Relaxed crystal structures

LuCoGeH (P4/nmm), relaxed in r2SCAN:
{"group": "P4/nmm", "origin": 2, "cell": {"a": 3.823, "c": 7.119}, "sites": [["Lu", "2c", 0.25, 0.25, 0.339], ["Co", "2a", 0.75, 0.25, 0], ["Ge", "2c", 0.25, 0.25, 0.8172], ["H", "2b", 0.75, 0.25, 0.5]]}

CaRuGeH (P4/nmm), relaxed in r2SCAN:
{"group": "P4/nmm", "origin": 2, "cell": {"a": 4.151, "c": 7.719}, "sites": [["Ca", "2c", 0.25, 0.25, 0.3491], ["Ru", "2a", 0.75, 0.25, 0], ["Ge", "2c", 0.25, 0.25, 0.8426], ["H", "2b", 0.75, 0.25, 0.5]]}

Zr4GeSi (P4/nmm), relaxed in r2SCAN:
{"group": "P4/nmm", "origin": 2, "cell": {"a": 3.939, "c": 15.399}, "sites": [["Zr", "2a", 0.75, 0.25, 0], ["Zr", "2b", 0.75, 0.25, 0.5], ["Zr", "2c", 0.25, 0.25, 0.1834], ["Zr", "2c", 0.25, 0.25, 0.6793], ["Ge", "2c", 0.25, 0.25, 0.8618], ["Si", "2c", 0.25, 0.25, 0.3641]]}

TiNbGe (P4/nmm), relaxed in r2SCAN:
{"group": "P4/nmm", "origin": 2, "cell": {"a": 3.656, "c": 7.354}, "sites": [["Nb", "2c", 0.25, 0.25, 0.3684], ["Ti", "2a", 0.75, 0.25, 0], ["Ge", "2c", 0.25, 0.25, 0.7354]]}

Ti2Rh4AlGe (P4/nmm), relaxed in r2SCAN:
{"group": "P4/nmm", "origin": 2, "cell": {"a": 4.041, "c": 13.789}, "sites": [["Rh", "2a", 0.75, 0.25, 0], ["Rh", "2b", 0.75, 0.25, 0.5], ["Rh", "4f", 0.75, 0.25, 0.2521], ["Ge", "2c", 0.25, 0.25, 0.1279], ["Ti", "2c", 0.25, 0.25, 0.3778], ["Al", "2c", 0.25, 0.25, 0.6228], ["Ti", "2c", 0.25, 0.25, 0.873]]}

Ti3Ru3Rh2Ge2 (P4/nmm), relaxed in r2SCAN:
{"group": "P4/nmm", "origin": 2, "cell": {"a": 4.192, "c": 16.037}, "sites": [["Ru", "2a", 0.75, 0.25, 0], ["Ru", "4f", 0.75, 0.25, 0.1918], ["Rh", "4f", 0.75, 0.25, 0.3869], ["Ge", "2c", 0.25, 0.25, 0.0953], ["Ti", "2c", 0.25, 0.25, 0.2884], ["Ti", "2c", 0.25, 0.25, 0.5031], ["Ge", "2c", 0.25, 0.25, 0.7114], ["Ti", "2c", 0.25, 0.25, 0.9039]]}

CaRu2GeSi (P4/nmm), relaxed in r2SCAN:
{"group": "P4/nmm", "origin": 2, "cell": {"a": 4.215, "c": 9.798}, "sites": [["Ca", "2c", 0.25, 0.25, 0.7487], ["Ru", "2a", 0.75, 0.25, 0], ["Ru", "2b", 0.75, 0.25, 0.5], ["Ge", "2c", 0.25, 0.25, 0.1238], ["Si", "2c", 0.25, 0.25, 0.3922]]}
